Relaxed structures from a DFT study of these cases, among others:
- the (100) surface of Rh2Si (Pnma)
- the (111) surface of Rh2Si (Pnma)
- the (102) surface of Rh2Si (Pnma)
- the (101) surface of Rh2Si (Pnma)
- the (011) surface of Rh2Si (Pnma)
- the (110) surface of Rh2Si (Pnma)
- the (010) surface of Rh2Si (Pnma)
- the (012) surface of Rh2Si (Pnma)

They can include metastable forms and reference structures, such as a clean host or a free molecule. Learned potentials proposed many of the starting structures, and made any amorphous part.

A slab (14 Rh and 8 Si atoms), relaxed in rev-vdW-DF2 with the first 4 atoms held:
22
Lattice="3.9471 0 0 0 5.4506 0 0 0 27" pbc="T T F"
Si 0.987 3.929 11.85
Rh 0.987 0.869 12.108
Rh 2.96 4.582 13.151
Si 2.96 1.522 13.409
Si 2.96 1.372 6.25
Rh 0.986 2.726 6.676
Rh 0.986 0.088 7.393
Si 2.96 4.235 8.062
Rh 2.96 1.863 8.487
Rh 0.986 3.603 9.418
Si 0.986 1.159 9.689
Rh 2.96 5.294 10.389
Rh 2.96 2.605 11.188
Rh 0.987 2.846 14.072
Rh 0.987 0.157 14.87
Si 2.96 4.292 15.57
Rh 2.96 1.848 15.841
Rh 0.987 3.588 16.772
Si 0.987 1.215 17.197
Rh 2.96 5.363 17.867
Rh 2.96 2.726 18.584
Si 0.986 4.08 19.009

A slab (18 Rh and 8 Si atoms), relaxed in rev-vdW-DF2 with the first 6 atoms held:
26
Lattice="3.9471 0 0 0 5.4506 0 0 0 29" pbc="T T F"
Rh 0.987 3.594 12.468
Si 0.987 1.204 12.726
Rh 2.96 5.31 13.409
Rh 2.96 2.585 14.188
Si 0.987 3.929 14.871
Rh 0.987 0.869 15.129
Rh 2.961 5.246 6.247
Rh 2.96 2.569 6.849
Si 0.987 3.939 7.296
Rh 0.987 0.849 7.731
Rh 2.96 4.604 8.817
Si 2.96 1.547 9.015
Rh 0.987 2.873 9.668
Rh 0.987 0.131 10.484
Si 2.96 4.248 11.192
Rh 2.96 1.86 11.412
Rh 2.96 4.585 16.185
Si 2.96 1.523 16.405
Rh 0.986 2.857 17.112
Rh 0.986 0.147 17.928
Si 2.96 4.272 18.582
Rh 2.96 1.878 18.78
Rh 0.986 3.574 19.866
Si 0.986 1.213 20.301
Rh 2.96 5.294 20.748
Rh 2.959 2.52 21.35

A slab (16 Rh and 8 Si atoms), relaxed in rev-vdW-DF2 with the first 6 atoms held:
24
Lattice="3.9471 0 0 0 5.4506 0 0 0 28" pbc="T T F"
Rh 0.987 3.594 11.689
Si 0.987 1.204 11.947
Rh 2.96 5.31 12.631
Rh 2.96 2.585 13.409
Si 0.987 3.929 14.093
Rh 0.987 0.869 14.35
Rh 2.961 2.71 6.136
Si 0.987 3.91 6.746
Rh 0.986 0.844 6.946
Rh 2.96 4.62 8.032
Si 2.96 1.527 8.178
Rh 0.986 2.852 8.945
Rh 0.987 0.13 9.715
Si 2.96 4.24 10.395
Rh 2.96 1.845 10.631
Rh 2.96 4.571 15.409
Si 2.96 1.515 15.644
Rh 0.987 2.855 16.325
Rh 0.987 0.127 17.095
Si 2.961 4.253 17.863
Rh 2.96 1.895 18.008
Rh 0.987 3.57 19.095
Si 0.986 1.185 19.294
Rh 2.959 5.436 19.904

A slab (14 Rh and 8 Si atoms), relaxed in rev-vdW-DF2 with the first 6 atoms held:
22
Lattice="3.9471 0 0 0 5.4506 0 0 0 26" pbc="T T F"
Rh 0.987 3.594 11.006
Si 0.987 1.204 11.264
Rh 2.96 5.31 11.947
Rh 2.96 2.585 12.726
Si 0.987 3.929 13.409
Rh 0.987 0.869 13.667
Si 0.987 3.958 6.178
Rh 0.987 0.932 6.324
Rh 2.96 4.546 7.265
Si 2.96 1.494 7.525
Rh 0.987 2.853 8.277
Rh 0.987 0.113 9.023
Si 2.961 4.243 9.691
Rh 2.96 1.853 9.951
Rh 2.96 4.578 14.722
Si 2.96 1.517 14.982
Rh 0.986 2.838 15.65
Rh 0.987 0.128 16.396
Si 2.96 4.219 17.148
Rh 2.96 1.821 17.408
Rh 0.987 3.657 18.349
Si 0.986 1.233 18.495

A slab (14 Rh and 6 Si atoms), relaxed in rev-vdW-DF2 with the first 6 atoms held:
20
Lattice="3.9471 0 0 0 5.4506 0 0 0 26" pbc="T T F"
Rh 0.987 3.594 10.748
Si 0.987 1.204 11.006
Rh 2.96 5.31 11.689
Rh 2.96 2.585 12.468
Si 0.987 3.929 13.152
Rh 0.987 0.869 13.409
Rh 0.987 0.913 6.255
Si 2.96 1.885 7.146
Rh 2.96 4.584 7.15
Rh 0.987 2.917 8.037
Rh 0.987 0.114 8.747
Si 2.96 4.268 9.472
Rh 2.96 1.836 9.688
Rh 2.961 4.562 14.469
Si 2.961 1.543 14.685
Rh 0.987 2.839 15.41
Rh 0.987 0.191 16.12
Rh 2.961 1.858 17.007
Si 2.96 4.609 17.011
Rh 0.987 3.638 17.903

A slab (16 Rh and 8 Si atoms), relaxed in rev-vdW-DF2 with the first 4 atoms held:
24
Lattice="3.9471 0 0 0 5.4506 0 0 0 27" pbc="T T F"
Si 2.96 4.247 12.108
Rh 2.96 1.857 12.365
Rh 0.987 3.594 13.409
Si 0.987 1.204 13.667
Rh 0.987 3.647 6.113
Si 0.987 1.276 6.355
Rh 2.96 5.395 6.896
Rh 2.96 2.578 7.678
Si 0.987 3.924 8.411
Rh 0.987 0.877 8.701
Rh 2.96 4.576 9.682
Si 2.96 1.532 9.954
Rh 0.987 2.874 10.655
Rh 0.987 0.131 11.429
Rh 2.96 5.32 14.345
Rh 2.96 2.577 15.119
Si 0.987 3.918 15.82
Rh 0.987 0.875 16.092
Rh 2.96 4.574 17.074
Si 2.96 1.526 17.364
Rh 0.987 2.873 18.096
Rh 0.987 0.055 18.878
Si 2.96 4.175 19.419
Rh 2.96 1.805 19.662

A slab (22 Rh and 12 Si atoms), relaxed in rev-vdW-DF2 with the first 6 atoms held:
34
Lattice="3.9471 0 0 0 7.4091 0 0 0 28" pbc="T T F"
Si 0.987 6.63 12.104
Rh 0.987 4.226 12.439
Rh 0.987 1.463 13.167
Rh 2.96 5.946 13.448
Rh 2.96 3.183 14.176
Si 2.96 0.78 14.511
Rh 2.96 0.456 6.059
Si 2.96 2.751 6.515
Si 0.987 6.668 6.774
Rh 0.987 4.169 6.973
Rh 0.987 1.514 7.715
Rh 2.96 5.892 7.977
Rh 2.96 3.179 8.819
Si 2.96 0.748 9.049
Si 0.987 4.49 9.361
Rh 0.987 6.882 9.68
Rh 0.987 2.232 10.462
Rh 2.96 5.18 10.736
Rh 2.96 0.52 11.448
Si 2.96 2.929 11.789
Si 0.987 4.48 14.826
Rh 0.987 6.889 15.166
Rh 0.987 2.228 15.879
Rh 2.96 5.177 16.153
Rh 2.96 0.527 16.935
Si 2.96 2.919 17.254
Si 0.987 6.66 17.566
Rh 0.987 4.229 17.796
Rh 0.987 1.516 18.637
Rh 2.96 5.895 18.9
Rh 2.96 3.24 19.642
Si 2.96 0.74 19.841
Si 0.987 4.657 20.1
Rh 0.987 6.952 20.556

A slab (20 Rh and 12 Si atoms), relaxed in rev-vdW-DF2 with the first 6 atoms held:
32
Lattice="3.9471 0 0 0 7.4091 0 0 0 27" pbc="T T F"
Si 0.987 6.63 11.768
Rh 0.987 4.226 12.104
Rh 0.987 1.463 12.832
Rh 2.96 5.946 13.113
Rh 2.96 3.183 13.841
Si 2.96 0.78 14.176
Si 2.96 2.784 6.258
Rh 0.987 4.183 6.64
Si 0.987 6.624 6.592
Rh 0.986 1.479 7.209
Rh 2.961 5.927 7.628
Rh 2.96 3.174 8.51
Si 2.96 0.787 8.74
Si 0.987 4.488 9.057
Rh 0.987 6.915 9.317
Rh 0.987 2.221 10.125
Rh 2.96 5.199 10.398
Rh 2.96 0.52 11.118
Si 2.96 2.935 11.454
Si 0.987 4.474 14.49
Rh 0.987 6.889 14.826
Rh 0.987 2.21 15.546
Rh 2.96 5.187 15.82
Rh 2.96 0.494 16.627
Si 2.96 2.921 16.888
Si 0.987 6.622 17.204
Rh 0.987 4.234 17.434
Rh 0.987 1.48 18.317
Rh 2.961 5.93 18.736
Rh 2.96 3.226 19.304
Si 2.96 0.785 19.353
Si 0.987 4.625 19.686

A slab (20 Rh and 10 Si atoms), relaxed in rev-vdW-DF2 with the first 6 atoms held:
30
Lattice="3.9471 0 0 0 7.4091 0 0 0 27" pbc="T T F"
Si 0.987 6.63 11.451
Rh 0.987 4.226 11.786
Rh 0.987 1.463 12.514
Rh 2.96 5.946 12.795
Rh 2.96 3.183 13.523
Si 2.96 0.78 13.858
Si 0.987 6.663 6.265
Rh 0.987 4.301 6.436
Rh 0.986 1.439 7.08
Rh 2.961 5.991 7.344
Rh 2.96 3.23 8.034
Si 2.96 0.86 8.38
Si 0.987 4.468 8.745
Rh 0.987 6.882 9.058
Rh 0.986 2.258 9.787
Rh 2.96 5.157 10.065
Rh 2.96 0.52 10.767
Si 2.96 2.917 11.131
Si 0.987 4.491 14.178
Rh 0.987 6.889 14.542
Rh 0.987 2.252 15.243
Rh 2.96 5.152 15.521
Rh 2.961 0.527 16.25
Si 2.96 2.941 16.563
Si 0.987 6.549 16.93
Rh 0.986 4.179 17.272
Rh 0.988 1.419 17.965
Rh 2.96 5.97 18.228
Rh 2.961 3.108 18.873
Si 2.961 0.746 19.043

A slab (20 Rh and 8 Si atoms), relaxed in rev-vdW-DF2 with the first 6 atoms held:
28
Lattice="3.9471 0 0 0 7.4091 0 0 0 26" pbc="T T F"
Si 0.987 6.63 11.115
Rh 0.987 4.226 11.451
Rh 0.987 1.463 12.179
Rh 2.96 5.946 12.46
Rh 2.96 3.183 13.188
Si 2.96 0.78 13.523
Rh 0.986 4.022 6.14
Rh 0.987 1.455 6.895
Rh 2.96 5.748 7.107
Rh 2.96 3.144 7.791
Si 2.96 0.626 7.94
Si 0.987 4.495 8.359
Rh 0.987 6.828 8.738
Rh 0.987 2.238 9.467
Rh 2.96 5.14 9.749
Rh 2.96 0.506 10.415
Si 2.96 2.902 10.792
Si 0.987 4.507 13.847
Rh 0.987 6.903 14.224
Rh 0.987 2.269 14.889
Rh 2.96 5.171 15.171
Rh 2.96 0.581 15.9
Si 2.96 2.914 16.28
Si 0.987 6.783 16.698
Rh 0.987 4.265 16.848
Rh 0.987 1.661 17.532
Rh 2.96 5.954 17.743
Rh 2.961 3.388 18.499

A slab (22 Rh and 10 Si atoms), relaxed in rev-vdW-DF2 with the first 6 atoms held:
32
Lattice="3.9471 0 0 0 7.4091 0 0 0 27" pbc="T T F"
Rh 2.96 5.168 11.732
Rh 2.96 0.522 12.46
Si 2.96 2.925 12.795
Si 0.987 6.63 13.113
Rh 0.987 4.226 13.448
Rh 0.987 1.463 14.176
Rh 0.987 2.147 6.267
Rh 2.96 5.287 6.396
Si 2.96 3.04 7.247
Si 0.987 6.552 7.164
Rh 2.96 0.528 7.311
Rh 0.987 4.266 8.037
Rh 0.987 1.495 8.83
Rh 2.96 5.883 9.04
Rh 2.96 3.18 9.72
Si 2.96 0.715 10.015
Si 0.987 4.498 10.404
Rh 0.987 6.883 10.733
Rh 0.987 2.253 11.465
Rh 2.96 5.957 14.443
Rh 2.96 3.178 15.175
Si 2.96 0.793 15.504
Si 0.987 4.42 15.893
Rh 0.987 6.884 16.188
Rh 0.987 2.179 16.868
Rh 2.96 5.199 17.078
Rh 2.96 0.562 17.871
Rh 0.987 4.233 18.597
Si 2.96 2.847 18.744
Si 0.987 6.745 18.661
Rh 0.987 1.583 19.513
Rh 2.96 5.852 19.641

A slab (20 Rh and 10 Si atoms), relaxed in rev-vdW-DF2 with the first 6 atoms held:
30
Lattice="3.9471 0 0 0 7.4091 0 0 0 27" pbc="T T F"
Rh 2.96 5.168 11.451
Rh 2.96 0.522 12.179
Si 2.96 2.925 12.514
Si 0.987 6.63 12.832
Rh 0.987 4.226 13.167
Rh 0.987 1.463 13.895
Rh 2.96 5.209 6.174
Rh 2.961 0.522 6.808
Si 2.96 2.913 7.078
Si 0.986 6.515 7.115
Rh 0.986 4.155 7.772
Rh 0.987 1.475 8.435
Rh 2.96 5.937 8.722
Rh 2.96 3.176 9.482
Si 2.96 0.75 9.748
Si 0.987 4.494 10.132
Rh 0.987 6.891 10.447
Rh 0.987 2.241 11.179
Rh 2.96 5.945 14.166
Rh 2.961 3.186 14.898
Si 2.96 0.789 15.213
Si 0.987 4.455 15.598
Rh 0.987 6.881 15.863
Rh 0.987 2.233 16.623
Rh 2.96 5.181 16.91
Rh 2.96 0.451 17.572
Si 2.96 2.81 18.23
Si 0.987 6.618 18.268
Rh 0.986 4.226 18.537
Rh 0.986 1.504 19.171

A slab (30 Rh and 16 Si atoms), relaxed in rev-vdW-DF2 with the first 8 atoms held:
46
Lattice="3.9471 0 0 0 9.1981 0 0 0 30" pbc="T T F"
Rh 2.96 5.834 12.802
Rh 0.987 7.817 13.008
Si 2.96 0.054 13.254
Rh 0.987 4.059 13.627
Rh 2.96 2.188 14.408
Si 0.987 6.193 14.781
Rh 2.96 7.628 15.026
Rh 0.987 0.413 15.232
Si 0.987 3.485 6.171
Rh 2.96 4.855 6.261
Rh 2.96 2.05 6.617
Rh 0.987 7.14 6.664
Si 0.987 0.286 6.849
Si 2.96 6.565 7.913
Rh 0.987 4.667 8.239
Rh 2.96 8.972 8.206
Rh 0.987 1.849 8.608
Si 2.96 3.266 8.783
Rh 0.987 7.276 9.345
Rh 2.96 5.404 10.024
Si 0.987 0.231 10.38
Rh 2.96 1.645 10.592
Rh 0.987 3.627 10.856
Rh 2.96 8.084 11.067
Si 0.987 6.034 11.356
Si 2.96 3.371 12.317
Rh 0.987 1.396 12.563
Rh 2.96 4.851 15.471
Si 0.987 2.876 15.718
Si 2.96 0.213 16.679
Rh 0.987 7.361 16.968
Rh 2.96 2.621 17.179
Rh 0.987 4.603 17.443
Si 2.96 6.017 17.655
Rh 0.987 0.843 18.01
Rh 2.961 8.169 18.689
Si 0.987 2.982 19.252
Rh 2.96 4.399 19.427
Rh 2.961 1.58 19.795
Rh 0.987 6.474 19.828
Si 0.987 8.88 20.121
Si 2.961 5.962 21.186
Rh 0.987 4.197 21.418
Rh 2.961 8.306 21.37
Rh 0.987 1.393 21.773
Si 2.961 2.762 21.864

A slab (30 Rh and 14 Si atoms), relaxed in rev-vdW-DF2 with the first 8 atoms held:
44
Lattice="3.9471 0 0 0 9.1981 0 0 0 29" pbc="T T F"
Rh 2.96 5.834 12.557
Rh 0.987 7.817 12.763
Si 2.96 0.054 13.008
Rh 0.987 4.059 13.382
Rh 2.96 2.188 14.163
Si 0.987 6.193 14.536
Rh 2.96 7.628 14.781
Rh 0.987 0.413 14.987
Rh 2.96 4.647 6.253
Rh 2.96 1.873 6.386
Rh 0.987 7.157 6.476
Si 0.987 0.348 6.562
Si 2.961 6.547 7.683
Rh 0.987 4.697 8.002
Rh 2.96 8.923 8.047
Rh 0.987 1.872 8.342
Si 2.961 3.288 8.344
Rh 0.987 7.228 9.173
Rh 2.96 5.368 9.792
Si 0.987 0.241 10.093
Rh 2.96 1.667 10.296
Rh 0.987 3.609 10.598
Rh 2.96 8.102 10.831
Si 0.987 5.994 11.156
Si 2.96 3.362 12.059
Rh 0.987 1.389 12.296
Rh 2.96 4.858 15.248
Si 0.987 2.885 15.485
Si 2.96 0.253 16.388
Rh 0.987 7.343 16.713
Rh 2.96 2.637 16.946
Rh 0.987 4.579 17.248
Si 2.96 6.005 17.45
Rh 0.987 0.879 17.753
Rh 2.96 8.216 18.371
Si 0.987 2.959 19.2
Rh 2.96 4.374 19.202
Rh 2.96 1.549 19.542
Rh 0.987 6.521 19.497
Si 0.986 8.897 19.861
Si 2.96 5.897 20.982
Rh 2.96 8.287 21.068
Rh 0.987 4.373 21.158
Rh 0.987 1.599 21.29

A slab (28 Rh and 14 Si atoms), relaxed in rev-vdW-DF2 with the first 8 atoms held:
42
Lattice="3.9471 0 0 0 9.1981 0 0 0 29" pbc="T T F"
Rh 2.96 5.834 12.351
Rh 0.987 7.817 12.557
Si 2.96 0.054 12.802
Rh 0.987 4.059 13.176
Rh 2.96 2.188 13.956
Si 0.987 6.193 14.33
Rh 2.96 7.628 14.575
Rh 0.987 0.413 14.781
Rh 2.96 1.822 6.217
Rh 0.987 7.302 6.33
Si 0.987 0.424 6.371
Si 2.96 6.535 7.438
Rh 0.987 4.666 7.741
Rh 2.96 8.954 7.926
Rh 0.987 1.868 8.198
Si 2.96 3.252 8.194
Rh 0.987 7.239 8.961
Rh 2.96 5.369 9.551
Si 0.987 0.225 9.934
Rh 2.96 1.651 10.15
Rh 0.987 3.616 10.39
Rh 2.96 8.076 10.631
Si 0.987 5.982 10.932
Si 2.96 3.381 11.856
Rh 0.987 1.397 12.118
Rh 2.96 4.85 15.014
Si 0.987 2.866 15.276
Si 2.96 0.265 16.2
Rh 0.987 7.369 16.501
Rh 2.96 2.631 16.742
Rh 0.987 4.596 16.982
Si 2.96 6.022 17.198
Rh 0.987 0.878 17.581
Rh 2.96 8.206 18.172
Si 0.987 2.995 18.938
Rh 2.96 4.379 18.934
Rh 0.987 6.491 19.206
Rh 2.96 1.581 19.391
Si 0.987 8.91 19.694
Si 2.96 5.823 20.761
Rh 2.96 8.142 20.802
Rh 0.987 4.425 20.915

A slab (26 Rh and 14 Si atoms), relaxed in rev-vdW-DF2 with the first 8 atoms held:
40
Lattice="3.9471 0 0 0 9.1981 0 0 0 28" pbc="T T F"
Rh 2.96 5.834 12.124
Rh 0.987 7.817 12.331
Si 2.96 0.054 12.576
Rh 0.987 4.059 12.949
Rh 2.96 2.188 13.73
Si 0.987 6.193 14.103
Rh 2.96 7.628 14.348
Rh 0.987 0.413 14.555
Rh 2.96 1.846 6.021
Si 0.987 0.431 6.239
Si 2.96 6.506 7.352
Rh 0.987 4.664 7.538
Rh 2.96 8.909 7.605
Rh 0.987 1.857 8.022
Si 2.96 3.236 8.004
Rh 0.987 7.194 8.56
Rh 2.96 5.34 9.397
Si 0.987 0.183 9.726
Rh 2.96 1.637 9.96
Rh 0.987 3.616 10.188
Rh 2.96 8.062 10.348
Si 0.987 6.059 10.658
Si 2.96 3.385 11.637
Rh 0.987 1.398 11.903
Rh 2.96 4.849 14.776
Si 0.987 2.861 15.042
Si 2.96 0.188 16.021
Rh 0.987 7.382 16.33
Rh 2.96 2.63 16.491
Rh 0.987 4.609 16.719
Si 2.96 6.063 16.954
Rh 0.987 0.906 17.282
Rh 2.96 8.25 18.118
Si 0.987 3.01 18.675
Rh 2.96 4.388 18.657
Rh 2.961 1.582 19.141
Rh 0.987 6.535 19.073
Si 0.986 8.938 19.327
Si 2.96 5.815 20.44
Rh 0.987 4.4 20.658

A slab (24 Rh and 14 Si atoms), relaxed in rev-vdW-DF2 with the first 8 atoms held:
38
Lattice="3.9471 0 0 0 9.1981 0 0 0 28" pbc="T T F"
Rh 2.96 5.834 11.878
Rh 0.987 7.817 12.085
Si 2.96 0.054 12.33
Rh 0.987 4.059 12.703
Rh 2.96 2.188 13.484
Si 0.987 6.193 13.857
Rh 2.96 7.628 14.102
Rh 0.987 0.413 14.309
Si 0.986 9.183 6.261
Si 2.96 6.443 7.117
Rh 0.986 4.686 7.334
Rh 2.96 8.938 7.401
Rh 0.986 1.82 7.657
Si 2.96 3.228 7.798
Rh 0.986 7.223 8.305
Rh 2.96 5.355 9.178
Si 0.987 0.228 9.461
Rh 2.96 1.647 9.685
Rh 0.986 3.607 9.907
Rh 2.96 8.079 10.116
Si 0.987 6.05 10.427
Si 2.96 3.381 11.388
Rh 0.987 1.399 11.643
Rh 2.96 4.848 14.543
Si 0.987 2.866 14.8
Si 2.96 0.197 15.76
Rh 0.986 7.367 16.071
Rh 2.96 2.641 16.279
Rh 0.986 4.601 16.501
Si 2.96 6.02 16.726
Rh 0.986 0.893 17.009
Rh 2.959 8.223 17.882
Si 0.986 3.021 18.389
Rh 2.959 4.429 18.53
Rh 0.986 6.51 18.788
Rh 2.959 1.562 18.853
Si 0.986 9.004 19.069
Si 2.959 6.264 19.927

A slab (24 Rh and 12 Si atoms), relaxed in rev-vdW-DF2 with the first 8 atoms held:
36
Lattice="3.9471 0 0 0 9.1981 0 0 0 26" pbc="T T F"
Rh 2.96 5.834 10.863
Rh 0.987 7.817 11.069
Si 2.96 0.054 11.314
Rh 0.987 4.059 11.688
Rh 2.96 2.188 12.468
Si 0.987 6.193 12.842
Rh 2.96 7.628 13.087
Rh 0.987 0.413 13.293
Si 2.96 6.669 6.187
Rh 0.987 4.708 6.335
Rh 0.986 1.896 6.639
Rh 2.961 9.047 6.611
Si 2.96 3.262 6.74
Rh 0.987 7.23 7.355
Rh 2.96 5.354 8.163
Si 0.987 0.245 8.31
Rh 2.96 1.687 8.668
Rh 0.986 3.598 8.898
Rh 2.96 8.106 9.135
Si 0.987 6.037 9.424
Si 2.96 3.402 10.381
Rh 0.987 1.387 10.595
Rh 2.96 4.86 13.561
Si 0.987 2.845 13.775
Si 2.96 0.21 14.732
Rh 0.987 7.339 15.021
Rh 2.96 2.649 15.258
Rh 0.987 4.561 15.488
Si 2.96 6.003 15.847
Rh 0.987 0.893 15.993
Rh 2.96 8.215 16.801
Si 0.987 2.985 17.416
Rh 2.961 4.351 17.517
Rh 0.986 6.398 17.545
Rh 2.961 1.539 17.822
Si 0.986 8.777 17.969

A slab (32 Rh and 14 Si atoms), relaxed in rev-vdW-DF2 with the first 8 atoms held:
46
Lattice="3.9471 0 0 0 9.1981 0 0 0 30" pbc="T T F"
Rh 2.96 1.66 12.841
Rh 0.987 3.643 13.047
Rh 2.96 8.076 13.274
Si 0.987 6.08 13.52
Si 2.96 3.397 14.535
Rh 0.987 1.401 14.781
Rh 2.96 5.834 15.008
Rh 0.987 7.817 15.214
Rh 0.987 7.837 6.22
Rh 0.987 5.068 6.449
Rh 2.961 3.034 6.467
Si 2.96 6.495 6.554
Rh 0.987 1.223 7.12
Rh 2.96 8.616 7.927
Si 0.987 3.414 8.123
Rh 2.96 4.883 8.428
Rh 0.987 6.816 8.677
Rh 2.961 2.049 8.884
Si 0.987 0.062 9.167
Si 2.96 6.634 10.126
Rh 0.987 4.599 10.36
Rh 2.96 9.058 10.647
Rh 0.987 1.835 10.82
Si 2.96 3.275 11.065
Rh 0.987 7.28 11.439
Rh 2.96 5.41 12.2
Si 0.987 0.219 12.607
Si 2.96 0.059 15.448
Rh 0.987 4.067 15.855
Rh 2.96 2.197 16.616
Si 0.986 6.201 16.99
Rh 2.96 7.641 17.235
Rh 0.986 0.418 17.408
Rh 2.96 4.877 17.695
Si 0.986 2.843 17.929
Si 2.96 0.216 18.888
Rh 0.986 7.427 19.171
Rh 2.96 2.66 19.377
Rh 0.986 4.594 19.627
Si 2.96 6.063 19.932
Rh 0.986 0.86 20.128
Rh 2.96 8.253 20.935
Si 0.986 2.981 21.502
Rh 2.959 4.408 21.606
Rh 0.986 6.443 21.588
Rh 2.96 1.639 21.835

A slab (30 Rh and 14 Si atoms), relaxed in rev-vdW-DF2 with the first 8 atoms held:
44
Lattice="3.9471 0 0 0 9.1981 0 0 0 29" pbc="T T F"
Rh 2.96 1.66 12.614
Rh 0.987 3.643 12.821
Rh 2.96 8.076 13.047
Si 0.987 6.08 13.293
Si 2.96 3.397 14.309
Rh 0.987 1.401 14.554
Rh 2.96 5.834 14.781
Rh 0.987 7.817 14.987
Rh 2.961 3.208 6.231
Rh 0.984 5.315 6.309
Si 2.959 6.626 6.637
Rh 0.987 1.405 6.885
Rh 2.961 8.759 7.559
Si 0.987 3.516 7.837
Rh 2.96 4.928 8.296
Rh 0.987 6.932 8.451
Rh 2.961 2.128 8.657
Si 0.987 0.129 8.854
Si 2.96 6.664 9.954
Rh 0.986 4.614 10.162
Rh 2.96 9.073 10.363
Rh 0.987 1.839 10.587
Si 2.96 3.28 10.841
Rh 0.987 7.297 11.229
Rh 2.96 5.409 11.994
Si 0.987 0.23 12.369
Si 2.96 0.049 15.233
Rh 0.987 4.068 15.607
Rh 2.96 2.18 16.373
Si 0.987 6.197 16.76
Rh 2.96 7.638 17.014
Rh 0.987 0.403 17.238
Rh 2.961 4.862 17.44
Si 0.987 2.812 17.647
Si 2.96 0.148 18.748
Rh 0.987 7.347 18.944
Rh 2.96 2.543 19.151
Rh 0.987 4.547 19.306
Si 2.96 5.958 19.766
Rh 0.987 0.715 20.043
Rh 2.961 8.07 20.716
Si 0.987 2.849 20.964
Rh 2.961 4.16 21.294
Rh 0.986 6.266 21.371

A slab (28 Rh and 14 Si atoms), relaxed in rev-vdW-DF2 with the first 8 atoms held:
42
Lattice="3.9471 0 0 0 9.1981 0 0 0 29" pbc="T T F"
Rh 2.96 1.66 12.408
Rh 0.987 3.643 12.614
Rh 2.96 8.076 12.841
Si 0.987 6.08 13.087
Si 2.96 3.397 14.102
Rh 0.987 1.401 14.348
Rh 2.96 5.834 14.575
Rh 0.987 7.817 14.781
Rh 0.987 5.316 6.109
Si 2.961 6.606 6.493
Rh 0.987 1.435 6.659
Rh 2.96 8.77 7.344
Si 0.987 3.517 7.701
Rh 2.96 4.887 8.097
Rh 0.987 6.939 8.257
Rh 2.96 2.133 8.439
Si 0.987 0.167 8.618
Si 2.96 6.64 9.749
Rh 0.987 4.628 9.978
Rh 2.96 9.068 10.145
Rh 0.987 1.843 10.369
Si 2.96 3.282 10.627
Rh 0.987 7.297 11.029
Rh 2.96 5.41 11.801
Si 0.987 0.233 12.157
Si 2.96 0.046 15.032
Rh 0.987 4.067 15.389
Rh 2.96 2.18 16.161
Si 0.987 6.195 16.562
Rh 2.961 7.634 16.82
Rh 0.987 0.409 17.044
Rh 2.96 4.849 17.211
Si 0.987 2.837 17.44
Si 2.96 0.113 18.571
Rh 0.987 7.345 18.751
Rh 2.961 2.54 18.933
Rh 0.987 4.591 19.092
Si 2.961 5.962 19.488
Rh 0.987 0.709 19.845
Rh 2.961 8.044 20.53
Si 0.987 2.872 20.697
Rh 2.961 4.162 21.08

A slab (26 Rh and 14 Si atoms), relaxed in rev-vdW-DF2 with the first 8 atoms held:
40
Lattice="3.9471 0 0 0 9.1981 0 0 0 28" pbc="T T F"
Rh 2.96 1.66 12.163
Rh 0.987 3.643 12.369
Rh 2.96 8.076 12.596
Si 0.987 6.08 12.842
Si 2.96 3.397 13.857
Rh 0.987 1.401 14.103
Rh 2.96 5.834 14.33
Rh 0.987 7.817 14.536
Rh 0.987 1.528 6.441
Si 2.96 6.771 6.453
Rh 2.96 8.932 7.073
Si 0.987 3.532 7.589
Rh 2.96 4.92 7.784
Rh 0.987 7.013 7.865
Rh 2.96 2.199 8.235
Si 0.987 0.202 8.386
Si 2.96 6.609 9.488
Rh 0.987 4.661 9.734
Rh 2.96 9.052 9.888
Rh 0.987 1.855 10.145
Si 2.96 3.295 10.429
Rh 0.987 7.277 10.756
Rh 2.96 5.418 11.566
Si 0.987 0.217 11.904
Si 2.96 0.062 14.795
Rh 0.987 4.059 15.133
Rh 2.96 2.2 15.942
Si 0.987 6.182 16.27
Rh 2.96 7.622 16.554
Rh 0.987 0.425 16.811
Rh 2.96 4.816 16.965
Si 0.987 2.868 17.21
Si 2.96 0.077 18.312
Rh 0.987 7.278 18.463
Rh 2.96 2.464 18.833
Rh 0.987 4.557 18.915
Si 2.96 5.945 19.11
Rh 0.987 0.545 19.626
Si 0.987 2.705 20.246
Rh 2.96 7.949 20.258

A slab (26 Rh and 12 Si atoms), relaxed in rev-vdW-DF2 with the first 8 atoms held:
38
Lattice="3.9471 0 0 0 9.1981 0 0 0 27" pbc="T T F"
Rh 2.96 1.66 11.79
Rh 0.987 3.643 11.996
Rh 2.96 8.076 12.223
Si 0.987 6.08 12.468
Si 2.96 3.397 13.484
Rh 0.987 1.401 13.73
Rh 2.96 5.834 13.956
Rh 0.987 7.817 14.163
Rh 0.987 1.28 6.17
Rh 2.96 8.602 6.943
Si 0.987 3.393 7.242
Rh 2.96 4.789 7.461
Rh 0.987 6.797 7.632
Rh 2.96 2.035 7.83
Si 0.987 0.019 8.12
Si 2.96 6.631 9.026
Rh 0.987 4.616 9.373
Rh 2.96 9.06 9.617
Rh 0.987 1.842 9.759
Si 2.96 3.285 10.001
Rh 0.987 7.281 10.393
Rh 2.96 5.432 11.147
Si 0.987 0.225 11.557
Si 2.96 0.054 14.396
Rh 0.987 4.045 14.806
Rh 2.96 2.196 15.559
Si 0.987 6.192 15.952
Rh 2.96 7.635 16.194
Rh 0.987 0.417 16.336
Rh 2.96 4.861 16.579
Si 0.987 2.846 16.926
Si 2.96 0.26 17.833
Rh 0.987 7.443 18.122
Rh 2.96 2.68 18.32
Rh 0.987 4.688 18.491
Si 2.96 6.085 18.71
Rh 0.987 0.876 19.01
Rh 2.96 8.198 19.783
